Relaxed crystal structures

LiP (Pna21), relaxed in r2SCAN:
{"group": "Pna2_1", "cell": {"a": 10.995, "b": 5.529, "c": 4.972}, "sites": [["Li", "4a", 0.2152, 0.1569, 0.48], ["Li", "4a", 0.984, 0.3262, 0.713], ["P", "4a", 0.1192, -0.0299, -0.1004], ["P", "4a", 1.0277, 0.2219, 0.1916]]}

LiP (Pna21), relaxed in r2SCAN:
{"group": "Pna2_1", "cell": {"a": 5.677, "b": 9.277, "c": 4.88}, "sites": [["Li", "4a", 0.6268, 0.0885, 0.53], ["Li", "4a", 0.8399, 0.8225, 0.6969], ["P", "4a", 0.782, 0.0569, 0.0115], ["P", "4a", 0.9257, 0.8678, 0.2107]]}

LiTaN2 (Pnma), relaxed in r2SCAN:
{"group": "Pnma", "cell": {"a": 4.171, "b": 4.148, "c": 9.3}, "sites": [["Li", "4c", 0.0024, 0.25, 0.1243], ["Ta", "4c", 0.4828, 0.25, 0.8749], ["N", "4c", 0.0019, 0.25, 0.8504], ["N", "4c", 0.4997, 0.25, 0.1002]]}

LiTiON (Imma), relaxed in r2SCAN:
{"group": "Imma", "cell": {"a": 3.953, "b": 4.078, "c": 9.105}, "sites": [["Li", "4e", 0, 0.25, 0.1519], ["Ti", "4e", 0, 0.25, 0.6103], ["O", "4e", 0, 0.25, 0.8462], ["N", "4e", 0, 0.25, 0.3999]]}

Li2S2 (Pnnm), relaxed in r2SCAN:
{"group": "Pnnm", "cell": {"a": 5.24, "b": 6.468, "c": 4.389}, "sites": [["Li", "4g", 0.1539, 0.2111, 0], ["S", "4g", 0.3693, 0.8744, 0]]}

Li2S2 (Pnma), relaxed in r2SCAN:
{"group": "Pnma", "cell": {"a": 10.107, "b": 6.213, "c": 5.06}, "sites": [["Li", "8d", 0.373, 0.5065, 0.3208], ["S", "4c", 0.2056, 0.25, 0.4792], ["S", "4c", 0.0577, 0.25, 0.1859]]}

Li2CuN (Pna21), relaxed in r2SCAN:
{"group": "Pna2_1", "cell": {"a": 6.028, "b": 4.429, "c": 6.07}, "sites": [["Li", "4a", 0.4857, 0.8339, 0.96], ["Li", "4a", 0.0975, 0.8358, 0.2857], ["Cu", "4a", 0.2579, 0.2958, 0.1472], ["N", "4a", 0.1933, 0.019, -0.0873]]}
